Relaxed structures from a DFT study of these cases:
- a single Mo adatom on hydroxylated α-Al2O3(0001), with 15.3 bridging OH per nm²
- a 2-atom Mo cluster on hydroxylated α-Al2O3(0001), with 15.3 bridging OH per nm²
- a 3-atom Mo cluster on hydroxylated α-Al2O3(0001), with 15.3 bridging OH per nm²
- a 4-atom Mo cluster on hydroxylated α-Al2O3(0001), with 15.3 bridging OH per nm²
- a 5-atom Mo cluster on hydroxylated α-Al2O3(0001), with 15.3 bridging OH per nm²
- a 6-atom Mo cluster on hydroxylated α-Al2O3(0001), with 15.3 bridging OH per nm²

They can include metastable forms and reference structures, such as a clean host or a free molecule. Learned potentials proposed many of the starting structures, and made any amorphous part.

A slab (Al49H21Mo3O84, net moment 2 μB), relaxed in PBEsol with the first 35 atoms held:
157
Lattice="12.5758 0 0 -6.2879 10.891 0 0 0 26" pbc="T T F"
Al 0.001 0 2
Al 8.085 1.556 2
Al 3.594 3.112 2
Al -0.897 4.668 2
Al 7.187 6.224 2
Al 2.696 7.78 2
Al -1.796 9.336 2
O 11.002 0.59 2.137
O 1.299 1.069 2.137
O 3.871 1.453 2.137
O 6.511 2.146 2.137
O 9.383 2.625 2.137
O -0.621 3.009 2.137
O 2.019 3.702 2.137
O 4.892 4.181 2.137
O 7.464 4.565 2.137
O -2.472 5.258 2.137
O 0.401 5.737 2.137
O 2.972 6.121 2.137
O 5.612 6.814 2.137
O -4.091 7.293 2.137
O -1.519 7.677 2.137
O 1.121 8.369 2.137
O 3.994 8.848 2.137
O 6.565 9.233 2.137
O -3.37 9.925 2.137
O -0.498 10.404 2.137
O 2.074 10.788 2.137
Al 5.39 1.038 3.002
Al 0.899 2.594 3.002
Al 8.984 4.149 3.002
Al 4.492 5.705 3.002
Al 0.001 7.261 3.002
Al -4.49 8.817 3.002
Al 3.594 10.373 3.002
Al 2.696 0.519 3.295
Al 10.779 2.072 3.291
Al 6.288 3.631 3.293
Al 1.801 5.188 3.291
Al -2.696 6.745 3.291
Al 5.39 8.298 3.294
Al 0.899 9.854 3.295
O 4.275 0.068 4.292
O 6.787 0.557 4.293
O 9.601 0.93 4.288
O -0.218 1.623 4.293
O 2.296 2.112 4.289
O 5.112 2.487 4.292
O 7.866 3.178 4.287
O 10.378 3.67 4.283
O 0.618 4.045 4.284
O 3.378 4.733 4.29
O 5.889 5.224 4.284
O 8.701 5.6 4.289
O -1.114 6.295 4.285
O 1.399 6.781 4.287
O 4.212 7.155 4.287
O 6.969 7.849 4.288
O -3.091 8.337 4.29
O -0.282 8.712 4.293
O 2.479 9.399 4.291
O 4.991 9.893 4.29
O -4.772 10.27 4.291
Al -0.899 4.669 5.135
Al 8.087 1.556 5.163
Al 3.599 3.11 5.167
Al 7.181 6.223 5.165
Al 2.702 7.774 5.169
Al -1.797 9.339 5.173
Al -6.286 10.887 5.172
Al 5.389 1.038 5.635
Al 0.901 2.592 5.621
Al 8.971 4.155 5.62
Al 4.496 5.701 5.629
Al 0.004 7.269 5.617
Al -4.498 8.822 5.626
Al 3.589 10.362 5.624
O 8.36 0.113 6.482
O 11.181 0.476 6.494
O 1.101 0.969 6.499
O 3.866 1.674 6.485
O 6.698 2.034 6.507
O 9.193 2.515 6.465
O -0.631 3.231 6.467
O 2.206 3.592 6.477
O 4.713 4.071 6.491
O 7.453 4.782 6.477
O -2.269 5.171 6.472
O 0.225 5.635 6.478
O 2.975 6.344 6.48
O 5.802 6.697 6.485
O 8.294 7.184 6.469
O -1.516 7.891 6.497
O 1.31 8.252 6.487
O 3.814 8.737 6.487
O 6.563 9.463 6.486
O -3.185 9.812 6.49
O -0.684 10.291 6.493
Al 2.693 0.517 7.424
Al 10.758 2.061 7.379
Al 6.289 3.628 7.446
Al 1.823 5.185 7.418
Al -2.717 6.763 7.391
Al 5.404 8.291 7.419
Al 0.902 9.834 7.418
Al 8.057 1.537 7.749
Al 3.567 3.131 7.75
Al -0.867 4.693 7.684
Al 12.542 0.034 7.771
Al 7.182 6.226 7.753
Al 2.685 7.792 7.759
Al -1.82 9.357 7.771
H 9.587 4.068 8.503
O 8.765 5.729 8.545
O 6.928 0.403 8.647
O 9.608 1.107 8.606
O 2.419 2.004 8.629
H 0.344 2.208 8.637
O 5.093 2.641 8.619
O 7.674 3.064 8.617
O 10.474 3.603 8.564
O 0.63 4.176 8.566
O 3.178 4.661 8.649
O 1.531 6.66 8.625
H -0.501 6.899 8.621
O 4.229 7.301 8.597
O 6.781 7.761 8.648
O -2.974 8.214 8.611
O -0.277 8.835 8.604
O 5.135 9.777 8.65
O -4.779 10.439 8.609
H 4.82 0.624 8.699
O -0.447 1.61 8.671
O 6.05 5.108 8.657
H 3.933 5.296 8.673
O -1.246 6.234 8.709
H 7.552 8.376 8.665
O 2.28 9.316 8.662
H 3.047 9.937 8.693
O -2.225 10.882 8.669
H 7.353 0.108 9.47
H 9.706 1.437 9.523
H 2.798 1.736 9.481
H 5.219 2.948 9.528
H 7.979 3.344 9.509
H 0.739 4.369 9.53
H 6.402 4.928 9.546
H 8.937 5.809 9.532
H 1.844 6.356 9.495
H 4.391 7.551 9.517
H -2.784 7.93 9.525
H -0.11 9.119 9.515
H 5.546 9.473 9.476
H -4.587 10.679 9.526
Mo -1.51 3.465 10.616
Mo -1.222 5.664 10.88
Mo 9.586 4.717 11.717

A slab (Al49H21Mo3O84, net moment 2 μB), relaxed in rev-vdW-DF2 with the first 35 atoms held:
157
Lattice="12.5758 0 0 -6.2879 10.891 0 0 0 26" pbc="T T F"
Al 0.001 0 2
Al 8.085 1.556 2
Al 3.594 3.112 2
Al -0.897 4.668 2
Al 7.187 6.224 2
Al 2.696 7.78 2
Al -1.796 9.336 2
O 11.002 0.59 2.137
O 1.299 1.069 2.137
O 3.871 1.453 2.137
O 6.511 2.146 2.137
O 9.383 2.625 2.137
O -0.621 3.009 2.137
O 2.019 3.702 2.137
O 4.892 4.181 2.137
O 7.464 4.565 2.137
O -2.472 5.258 2.137
O 0.401 5.737 2.137
O 2.972 6.121 2.137
O 5.612 6.814 2.137
O -4.091 7.293 2.137
O -1.519 7.677 2.137
O 1.121 8.369 2.137
O 3.994 8.848 2.137
O 6.565 9.233 2.137
O -3.37 9.925 2.137
O -0.498 10.404 2.137
O 2.074 10.788 2.137
Al 5.39 1.038 3.002
Al 0.899 2.594 3.002
Al 8.984 4.149 3.002
Al 4.492 5.705 3.002
Al 0.001 7.261 3.002
Al -4.49 8.817 3.002
Al 3.594 10.373 3.002
Al 2.696 0.519 3.302
Al 10.78 2.072 3.299
Al 6.288 3.632 3.301
Al 1.8 5.188 3.3
Al -2.696 6.745 3.299
Al 5.39 8.298 3.301
Al 0.899 9.854 3.303
O 4.275 0.067 4.303
O 6.789 0.557 4.301
O 9.6 0.932 4.297
O -0.218 1.622 4.303
O 2.297 2.111 4.298
O 5.11 2.489 4.301
O 7.866 3.177 4.298
O 10.38 3.67 4.295
O 0.616 4.046 4.296
O 3.377 4.732 4.299
O 5.89 5.224 4.294
O 8.701 5.601 4.299
O -1.116 6.293 4.296
O 1.399 6.78 4.298
O 4.21 7.156 4.297
O 6.967 7.849 4.297
O -3.089 8.338 4.299
O -0.283 8.713 4.303
O 2.477 9.398 4.301
O 4.992 9.892 4.299
O -4.773 10.271 4.301
Al 8.087 1.555 5.174
Al 3.597 3.11 5.181
Al -0.899 4.669 5.155
Al 7.182 6.225 5.179
Al 2.7 7.773 5.184
Al -1.797 9.338 5.188
Al -6.286 10.887 5.185
Al 5.39 1.038 5.649
Al 0.9 2.591 5.639
Al 8.973 4.155 5.637
Al 4.495 5.703 5.645
Al 0.002 7.268 5.635
Al -4.497 8.824 5.642
Al 3.591 10.361 5.64
O 8.358 0.112 6.5
O 11.183 0.475 6.509
O 1.107 0.968 6.517
O 3.869 1.674 6.509
O 6.697 2.037 6.523
O 9.198 2.515 6.489
O -0.633 3.228 6.493
O 2.206 3.592 6.496
O 4.715 4.073 6.511
O 7.453 4.781 6.497
O -2.275 5.168 6.5
O 0.219 5.635 6.502
O 2.972 6.34 6.501
O 5.799 6.699 6.505
O 8.295 7.187 6.487
O -1.517 7.891 6.518
O 1.307 8.254 6.508
O 3.813 8.737 6.508
O 6.562 9.46 6.507
O -3.185 9.816 6.509
O -0.68 10.294 6.514
Al 10.769 2.056 7.412
Al 1.815 5.181 7.442
Al -2.719 6.765 7.423
Al 5.401 8.291 7.446
Al 0.903 9.837 7.446
Al 2.696 0.518 7.452
Al 6.291 3.631 7.463
Al -0.884 4.688 7.721
Al 12.548 0.027 7.794
Al 8.063 1.539 7.765
Al 3.573 3.13 7.774
Al 7.182 6.231 7.778
Al 2.681 7.792 7.786
Al -1.817 9.36 7.797
O 9.61 1.095 8.625
O 7.729 3.099 8.623
O 10.48 3.588 8.628
H 9.556 3.961 8.572
O 0.622 4.178 8.594
O 8.756 5.756 8.58
O 4.224 7.302 8.628
O -2.97 8.226 8.641
O -0.274 8.849 8.637
O -4.774 10.437 8.638
O 6.931 0.425 8.68
H 4.823 0.62 8.747
O -0.438 1.592 8.695
O 2.421 2.011 8.656
H 0.346 2.193 8.68
O 5.105 2.653 8.658
O 3.176 4.656 8.68
O 6.048 5.113 8.682
H 3.924 5.294 8.716
O -1.249 6.23 8.741
O 1.526 6.662 8.654
H -0.496 6.878 8.653
O 6.776 7.761 8.678
H 7.541 8.379 8.712
O 2.28 9.317 8.689
O 5.128 9.783 8.673
H 3.045 9.934 8.73
O -2.22 10.883 8.7
H 7.325 0.137 9.52
H 2.757 1.764 9.532
H 1.822 6.38 9.537
H 5.493 9.507 9.53
H 9.726 1.377 9.553
H 5.183 2.972 9.57
H 7.778 3.207 9.593
H 0.763 4.353 9.553
H 6.37 4.964 9.587
H 8.907 5.843 9.56
H 4.385 7.53 9.555
H -2.795 7.968 9.565
H -0.113 9.107 9.556
H -4.589 10.652 9.563
Mo -1.536 3.5 10.731
Mo -1.23 5.708 10.962
Mo 9.558 4.787 11.822

A slab (Al49H21Mo3O84), relaxed in PBEsol with the first 35 atoms held:
157
Lattice="12.5758 0 0 -6.2879 10.891 0 0 0 26" pbc="T T F"
Al 0.001 0 2
Al 8.085 1.556 2
Al 3.594 3.112 2
Al -0.897 4.668 2
Al 7.187 6.224 2
Al 2.696 7.78 2
Al -1.796 9.336 2
O 11.002 0.59 2.137
O 1.299 1.069 2.137
O 3.871 1.453 2.137
O 6.511 2.146 2.137
O 9.383 2.625 2.137
O -0.621 3.009 2.137
O 2.019 3.702 2.137
O 4.892 4.181 2.137
O 7.464 4.565 2.137
O -2.472 5.258 2.137
O 0.401 5.737 2.137
O 2.972 6.121 2.137
O 5.612 6.814 2.137
O -4.091 7.293 2.137
O -1.519 7.677 2.137
O 1.121 8.369 2.137
O 3.994 8.848 2.137
O 6.565 9.233 2.137
O -3.37 9.925 2.137
O -0.498 10.404 2.137
O 2.074 10.788 2.137
Al 5.39 1.038 3.002
Al 0.899 2.594 3.002
Al 8.984 4.149 3.002
Al 4.492 5.705 3.002
Al 0.001 7.261 3.002
Al -4.49 8.817 3.002
Al 3.594 10.373 3.002
Al 2.696 0.521 3.293
Al 10.78 2.074 3.293
Al 6.289 3.632 3.294
Al 1.798 5.186 3.293
Al -2.696 6.743 3.291
Al 5.389 8.297 3.294
Al 0.9 9.855 3.292
O 4.273 0.069 4.292
O 6.79 0.561 4.287
O 9.604 0.933 4.286
O -0.213 1.62 4.294
O 2.296 2.11 4.291
O 5.109 2.49 4.287
O 7.87 3.182 4.29
O 10.382 3.67 4.284
O 0.618 4.04 4.286
O 3.373 4.734 4.292
O 5.886 5.223 4.285
O 8.701 5.606 4.291
O -1.116 6.295 4.288
O 1.395 6.78 4.284
O 4.207 7.154 4.29
O 6.969 7.848 4.293
O -3.093 8.339 4.292
O -0.284 8.712 4.286
O 2.479 9.405 4.285
O 4.993 9.89 4.288
O -4.772 10.267 4.295
Al 8.093 1.558 5.168
Al 3.595 3.112 5.169
Al -0.894 4.666 5.15
Al 7.177 6.218 5.168
Al 2.692 7.78 5.165
Al -1.793 9.339 5.16
Al 6.284 10.887 5.166
Al 5.399 1.049 5.622
Al 0.898 2.584 5.63
Al 8.979 4.148 5.626
Al 4.477 5.705 5.633
Al 0.005 7.259 5.616
Al -4.498 8.826 5.619
Al 3.592 10.373 5.622
O 8.37 0.133 6.477
O 11.192 0.473 6.485
O 1.124 0.945 6.499
O 3.877 1.682 6.477
O 6.7 2.045 6.485
O 9.207 2.521 6.485
O -0.629 3.216 6.483
O 2.198 3.58 6.494
O 4.705 4.077 6.488
O 7.466 4.802 6.48
O -2.279 5.155 6.47
O 0.21 5.616 6.473
O 2.948 6.341 6.487
O 5.795 6.697 6.486
O 8.295 7.211 6.496
O -1.52 7.906 6.491
O 1.303 8.273 6.463
O 3.798 8.736 6.474
O 6.561 9.446 6.497
O -3.181 9.808 6.505
O -0.668 10.301 6.473
Al 2.722 0.524 7.397
Al 10.783 2.055 7.44
Al 6.294 3.642 7.422
Al 1.792 5.17 7.441
Al -2.706 6.747 7.357
Al 5.35 8.275 7.409
Al 0.931 9.872 7.412
Al 12.557 0.001 7.746
Al -0.919 4.642 7.718
Al -1.745 9.385 7.744
Al 8.067 1.591 7.756
Al 3.571 3.138 7.758
Al 7.176 6.257 7.77
Al 2.644 7.793 7.751
H -0.336 6.759 8.444
O 4.084 0.007 8.639
O 6.928 0.457 8.623
O 9.607 1.094 8.607
O 2.438 1.97 8.64
O 5.115 2.651 8.605
O 10.497 3.575 8.614
O 0.602 4.198 8.611
O 8.752 5.826 8.577
O -1.212 6.271 8.579
O 1.446 6.686 8.574
O 4.175 7.283 8.583
O -0.228 8.889 8.587
O 2.288 9.333 8.644
O 5.102 9.777 8.616
H 4.84 0.643 8.682
O -0.407 1.519 8.662
H 0.332 2.172 8.702
O 7.673 3.12 8.653
H 8.447 3.732 8.666
O 3.153 4.656 8.656
O 6.056 5.117 8.654
H 3.884 5.316 8.698
O 6.689 7.763 8.674
H 7.276 8.542 8.734
H 3.068 9.937 8.665
O -4.752 10.335 8.652
O -2.82 8.262 8.757
H -3.64 8.789 8.89
H 7.289 0.155 9.472
H 9.775 1.368 9.52
H 2.873 1.692 9.463
H 5.28 2.938 9.514
H -1.835 3.458 9.549
H 0.725 4.481 9.534
H 6.476 4.827 9.482
H 4.355 7.487 9.511
H -0.047 9.037 9.537
H 5.397 9.511 9.5
H -4.651 10.76 9.521
H 8.945 5.927 9.555
H 1.468 6.599 9.551
Mo -1.762 7.142 10.441
Mo -0.233 7.092 12.185
Mo -2.037 5.938 12.252

A slab (Al49H21Mo3O84), relaxed in rev-vdW-DF2 with the first 35 atoms held:
157
Lattice="12.5758 0 0 -6.2879 10.891 0 0 0 26" pbc="T T F"
Al 0.001 0 2
Al 8.085 1.556 2
Al 3.594 3.112 2
Al -0.897 4.668 2
Al 7.187 6.224 2
Al 2.696 7.78 2
Al -1.796 9.336 2
O 11.002 0.59 2.137
O 1.299 1.069 2.137
O 3.871 1.453 2.137
O 6.511 2.146 2.137
O 9.383 2.625 2.137
O -0.621 3.009 2.137
O 2.019 3.702 2.137
O 4.892 4.181 2.137
O 7.464 4.565 2.137
O -2.472 5.258 2.137
O 0.401 5.737 2.137
O 2.972 6.121 2.137
O 5.612 6.814 2.137
O -4.091 7.293 2.137
O -1.519 7.677 2.137
O 1.121 8.369 2.137
O 3.994 8.848 2.137
O 6.565 9.233 2.137
O -3.37 9.925 2.137
O -0.498 10.404 2.137
O 2.074 10.788 2.137
Al 5.39 1.038 3.002
Al 0.899 2.594 3.002
Al 8.984 4.149 3.002
Al 4.492 5.705 3.002
Al 0.001 7.261 3.002
Al -4.49 8.817 3.002
Al 3.594 10.373 3.002
Al 2.696 0.521 3.301
Al 10.78 2.074 3.301
Al 6.288 3.631 3.301
Al 1.798 5.186 3.301
Al -2.696 6.743 3.299
Al 5.389 8.297 3.301
Al 0.9 9.856 3.3
O 4.271 0.067 4.302
O 6.791 0.56 4.297
O 9.602 0.935 4.296
O -0.215 1.62 4.304
O 2.297 2.11 4.301
O 5.107 2.491 4.297
O 7.869 3.18 4.3
O 10.383 3.67 4.294
O 0.616 4.042 4.296
O 3.372 4.732 4.301
O 5.887 5.223 4.295
O 8.7 5.608 4.301
O -1.117 6.294 4.298
O 1.397 6.78 4.294
O 4.207 7.156 4.298
O 6.968 7.847 4.302
O -3.092 8.339 4.302
O -0.285 8.713 4.296
O 2.478 9.403 4.295
O 4.994 9.89 4.298
O -4.773 10.269 4.305
Al 8.092 1.558 5.183
Al 3.594 3.112 5.184
Al -0.895 4.666 5.165
Al 7.176 6.219 5.181
Al 2.693 7.78 5.179
Al -1.793 9.339 5.174
Al 6.284 10.888 5.182
Al 5.397 1.049 5.639
Al 0.897 2.586 5.646
Al 8.978 4.148 5.642
Al 4.478 5.705 5.648
Al 0.005 7.259 5.63
Al -4.499 8.827 5.636
Al 3.592 10.374 5.639
O 8.368 0.13 6.498
O 11.189 0.476 6.506
O 1.124 0.948 6.52
O 3.874 1.678 6.5
O 6.698 2.045 6.506
O 9.206 2.522 6.506
O -0.63 3.217 6.503
O 2.197 3.583 6.512
O 4.706 4.077 6.508
O 7.463 4.799 6.5
O -2.282 5.156 6.491
O 0.211 5.619 6.493
O 2.951 6.339 6.504
O 5.793 6.7 6.505
O 8.296 7.211 6.515
O -1.519 7.904 6.512
O 1.301 8.272 6.485
O 3.799 8.737 6.495
O 6.56 9.446 6.519
O -3.185 9.809 6.527
O -0.669 10.302 6.495
Al 2.719 0.523 7.429
Al 6.292 3.641 7.449
Al -2.708 6.747 7.385
Al 5.351 8.277 7.437
Al 0.929 9.87 7.435
Al 10.781 2.059 7.465
Al 1.794 5.172 7.463
Al -0.918 4.645 7.746
Al 12.556 0.004 7.774
Al 8.065 1.591 7.783
Al 3.571 3.138 7.785
Al 7.172 6.254 7.791
Al 2.646 7.792 7.777
Al -1.751 9.381 7.77
H -0.359 6.769 8.481
O 9.604 1.098 8.639
O 5.113 2.651 8.635
O 10.499 3.58 8.645
O 0.604 4.201 8.639
O 8.745 5.819 8.604
O -1.22 6.27 8.614
O 1.458 6.685 8.606
O 4.176 7.29 8.616
O -0.231 8.887 8.622
O 5.101 9.782 8.644
O 4.083 -0.001 8.673
O 6.925 0.458 8.654
H 4.834 0.635 8.728
O -0.409 1.522 8.694
O 2.431 1.979 8.666
H 0.33 2.17 8.744
O 7.67 3.117 8.683
H 8.438 3.731 8.712
O 3.155 4.654 8.688
O 6.044 5.122 8.676
H 3.89 5.304 8.741
O 6.691 7.755 8.706
O 2.285 9.331 8.673
H 3.06 9.937 8.706
O -4.757 10.347 8.684
O -2.82 8.249 8.781
H 7.277 8.528 8.789
H -3.64 8.761 8.936
H 7.266 0.184 9.521
H 2.819 1.732 9.521
H 6.419 4.861 9.534
H 4.35 7.479 9.548
H 5.359 9.544 9.547
H 9.769 1.355 9.557
H 5.28 2.91 9.552
H -1.845 3.459 9.583
H 0.727 4.467 9.566
H 8.914 5.919 9.58
H 1.511 6.577 9.578
H -0.044 9.082 9.558
H -4.659 10.751 9.563
Mo -1.751 7.126 10.523
Mo -0.158 7.021 12.227
Mo -1.987 5.858 12.3

A slab (Al49H21Mo4O84), relaxed in r2SCAN+rVV10 with the first 35 atoms held:
158
Lattice="12.5758 0 0 -6.2879 10.891 0 0 0 26" pbc="T T F"
Al 0.001 0 2
Al 8.085 1.556 2
Al 3.594 3.112 2
Al -0.897 4.668 2
Al 7.187 6.224 2
Al 2.696 7.78 2
Al -1.796 9.336 2
O 11.002 0.59 2.137
O 1.299 1.069 2.137
O 3.871 1.453 2.137
O 6.511 2.146 2.137
O 9.383 2.625 2.137
O -0.621 3.009 2.137
O 2.019 3.702 2.137
O 4.892 4.181 2.137
O 7.464 4.565 2.137
O -2.472 5.258 2.137
O 0.401 5.737 2.137
O 2.972 6.121 2.137
O 5.612 6.814 2.137
O -4.091 7.293 2.137
O -1.519 7.677 2.137
O 1.121 8.369 2.137
O 3.994 8.848 2.137
O 6.565 9.233 2.137
O -3.37 9.925 2.137
O -0.498 10.404 2.137
O 2.074 10.788 2.137
Al 5.39 1.038 3.002
Al 0.899 2.594 3.002
Al 8.984 4.149 3.002
Al 4.492 5.705 3.002
Al 0.001 7.261 3.002
Al -4.49 8.817 3.002
Al 3.594 10.373 3.002
Al 2.696 0.52 3.28
Al 10.779 2.075 3.279
Al 6.289 3.631 3.286
Al 1.798 5.187 3.282
Al -2.694 6.741 3.279
Al 5.391 8.298 3.281
Al 0.899 9.854 3.281
O 4.28 0.067 4.279
O 6.787 0.558 4.284
O 9.592 0.932 4.278
O -0.22 1.623 4.268
O 2.302 2.116 4.278
O 5.104 2.489 4.287
O 7.866 3.176 4.283
O 10.381 3.669 4.275
O 0.616 4.044 4.278
O 3.38 4.734 4.285
O 5.89 5.231 4.29
O 8.699 5.598 4.278
O -1.111 6.286 4.275
O 1.403 6.782 4.279
O 4.212 7.156 4.287
O 6.968 7.84 4.276
O -3.095 8.338 4.275
O -0.279 8.716 4.276
O 2.479 9.399 4.282
O 4.989 9.895 4.272
O -4.776 10.265 4.274
Al 12.571 0.001 5.135
Al -1.793 9.331 5.141
Al 8.085 1.554 5.157
Al 3.594 3.114 5.16
Al -0.899 4.665 5.151
Al 7.194 6.225 5.154
Al 2.698 7.777 5.154
Al 5.389 1.036 5.618
Al 0.893 2.601 5.604
Al 8.979 4.145 5.612
Al 4.496 5.705 5.623
Al 0.005 7.257 5.61
Al -4.492 8.82 5.606
Al 3.584 10.373 5.609
O 1.095 0.965 6.426
O -1.517 7.895 6.433
O 6.548 9.436 6.446
O -3.167 9.838 6.444
O 8.357 0.118 6.471
O 11.178 0.48 6.454
O 3.873 1.658 6.489
O 6.692 2.03 6.478
O 9.193 2.516 6.466
O -0.623 3.232 6.46
O 2.21 3.583 6.469
O 4.708 4.072 6.481
O 7.459 4.785 6.469
O -2.287 5.141 6.459
O 0.222 5.627 6.464
O 2.981 6.341 6.476
O 5.797 6.708 6.512
O 8.284 7.181 6.454
O 1.311 8.253 6.468
O 3.805 8.745 6.469
O -0.687 10.305 6.492
Al 2.661 0.517 7.36
Al 10.777 2.075 7.386
Al 6.29 3.624 7.401
Al 1.804 5.177 7.395
Al -2.688 6.728 7.38
Al 5.375 8.31 7.395
Al 0.907 9.845 7.405
Al 12.541 0.022 7.692
Al 8.059 1.57 7.733
Al 3.575 3.114 7.744
Al -0.914 4.687 7.722
Al 7.184 6.227 7.729
Al 2.677 7.791 7.724
Al -1.802 9.329 7.699
O -4.768 10.429 8.448
O -2.98 8.221 8.463
H 7.599 8.407 8.494
O -0.268 8.852 8.545
O 6.936 0.434 8.629
O 9.605 1.095 8.567
O -0.423 1.535 8.615
O 2.431 1.972 8.57
H 0.33 2.15 8.632
O 5.117 2.651 8.59
O 7.665 3.097 8.631
O -2.045 3.553 8.598
O 0.624 4.206 8.57
O 3.17 4.637 8.641
O 6.058 5.119 8.644
O 8.717 5.761 8.571
O -1.322 6.205 8.614
O 1.562 6.659 8.615
O 4.23 7.349 8.607
O 2.282 9.314 8.631
O 5.157 9.777 8.601
H 3.031 9.934 8.65
H 8.418 3.712 8.66
H 3.926 5.246 8.686
H -0.591 6.843 8.653
O 6.864 7.788 8.71
H 4.825 0.529 8.782
O -2.214 10.792 8.787
H -1.676 3.285 9.443
H 6.484 4.805 9.447
H 1.949 6.38 9.449
H -2.896 8.081 9.436
H -4.688 10.521 9.431
H 7.328 0.136 9.454
H 9.777 1.339 9.476
H 2.561 1.707 9.487
H 5.262 2.931 9.494
H 0.78 4.473 9.476
H 8.877 6.079 9.471
H 4.299 7.739 9.481
H -0.154 8.987 9.487
H 5.537 9.616 9.482
Mo 7.407 8.162 11.044
Mo -2.886 10.15 11.041
Mo -3.073 8.068 11.799
Mo -4.995 10.256 11.762

A slab (Al49H21Mo4O84), relaxed in r2SCAN+rVV10 with the first 35 atoms held:
158
Lattice="12.5758 0 0 -6.2879 10.891 0 0 0 26" pbc="T T F"
Al 0.001 0 2
Al 8.085 1.556 2
Al 3.594 3.112 2
Al -0.897 4.668 2
Al 7.187 6.224 2
Al 2.696 7.78 2
Al -1.796 9.336 2
O 11.002 0.59 2.137
O 1.299 1.069 2.137
O 3.871 1.453 2.137
O 6.511 2.146 2.137
O 9.383 2.625 2.137
O -0.621 3.009 2.137
O 2.019 3.702 2.137
O 4.892 4.181 2.137
O 7.464 4.565 2.137
O -2.472 5.258 2.137
O 0.401 5.737 2.137
O 2.972 6.121 2.137
O 5.612 6.814 2.137
O -4.091 7.293 2.137
O -1.519 7.677 2.137
O 1.121 8.369 2.137
O 3.994 8.848 2.137
O 6.565 9.233 2.137
O -3.37 9.925 2.137
O -0.498 10.404 2.137
O 2.074 10.788 2.137
Al 5.39 1.038 3.002
Al 0.899 2.594 3.002
Al 8.984 4.149 3.002
Al 4.492 5.705 3.002
Al 0.001 7.261 3.002
Al -4.49 8.817 3.002
Al 3.594 10.373 3.002
Al 2.697 0.52 3.278
Al 10.779 2.077 3.28
Al 6.289 3.632 3.283
Al 1.798 5.188 3.283
Al -2.694 6.741 3.281
Al 5.389 8.296 3.281
Al 0.899 9.853 3.283
O 4.279 0.065 4.28
O 6.79 0.558 4.281
O 9.598 0.933 4.282
O -0.219 1.621 4.274
O 2.299 2.114 4.276
O 5.106 2.489 4.279
O 7.868 3.177 4.281
O 10.381 3.67 4.279
O 0.61 4.043 4.278
O 3.38 4.737 4.277
O 5.891 5.229 4.283
O 8.699 5.599 4.279
O -1.114 6.289 4.282
O 1.4 6.782 4.281
O 4.21 7.158 4.284
O 6.97 7.842 4.279
O -3.093 8.336 4.276
O -0.282 8.713 4.28
O 2.479 9.401 4.284
O 4.989 9.897 4.276
O -4.774 10.266 4.273
Al 3.594 3.119 5.149
Al -1.794 9.331 5.146
Al -6.287 10.89 5.126
Al 8.086 1.557 5.153
Al -0.902 4.667 5.157
Al 7.189 6.22 5.157
Al 2.697 7.777 5.159
Al 5.395 1.038 5.612
Al 0.897 2.605 5.605
Al 8.979 4.154 5.614
Al 4.492 5.708 5.622
Al 0 7.256 5.619
Al -4.494 8.805 5.602
Al 3.587 10.372 5.616
O 1.103 0.96 6.443
O 2.212 3.601 6.442
O 6.546 9.445 6.441
O -3.175 9.819 6.447
O 8.364 0.123 6.473
O 11.182 0.487 6.478
O 3.871 1.67 6.463
O 6.696 2.034 6.468
O 9.195 2.522 6.468
O -0.627 3.216 6.47
O 4.711 4.072 6.467
O 7.461 4.786 6.47
O -2.287 5.141 6.471
O 0.215 5.621 6.467
O 2.974 6.346 6.472
O 5.798 6.706 6.487
O 8.298 7.179 6.461
O -1.522 7.899 6.464
O 1.304 8.259 6.47
O 3.806 8.746 6.474
O -0.683 10.303 6.479
Al 2.704 0.528 7.333
Al 10.76 2.08 7.388
Al 6.288 3.625 7.406
Al 1.802 5.179 7.401
Al -2.694 6.741 7.406
Al 5.371 8.293 7.411
Al 0.909 9.854 7.409
Al 8.058 1.571 7.724
Al 3.579 3.13 7.726
Al -0.913 4.692 7.733
Al 7.175 6.231 7.731
Al 2.661 7.792 7.736
Al -1.785 9.341 7.714
Al 6.277 10.883 7.667
H -4.582 9.415 8.425
O 2.426 1.987 8.524
H 0.347 2.213 8.541
O -4.724 10.384 8.492
O 6.933 0.446 8.611
O 9.608 1.121 8.6
O -0.348 1.528 8.645
O 5.112 2.642 8.564
O 7.668 3.093 8.628
O -2.023 3.543 8.617
O 0.628 4.186 8.55
O 3.164 4.638 8.627
O 6.041 5.107 8.617
O 8.711 5.771 8.58
O -1.333 6.208 8.623
O 1.531 6.658 8.599
O 4.196 7.349 8.607
O 6.797 7.788 8.565
O -2.967 8.259 8.562
O -0.266 8.877 8.572
O 2.271 9.32 8.632
O 5.167 9.801 8.613
H 4.772 0.598 8.747
H 8.411 3.718 8.652
H 3.915 5.252 8.691
H -0.587 6.828 8.683
H 3.023 9.933 8.68
O -2.241 10.839 8.673
H 7.277 0.185 9.469
H 9.652 1.494 9.484
H 2.234 2.088 9.484
H 5.229 2.823 9.498
H -1.677 3.354 9.497
H 0.802 4.236 9.495
H 6.384 4.815 9.465
H 8.922 5.971 9.493
H 1.841 6.382 9.465
H 4.286 7.654 9.512
H 6.825 7.957 9.515
H -2.851 8.112 9.507
H -0.115 9.071 9.497
H 5.463 9.629 9.525
Mo -3.924 10.856 10.49
Mo -0.021 0.941 10.86
Mo -4.968 10.01 12.139
Mo 1.446 1.714 12.177
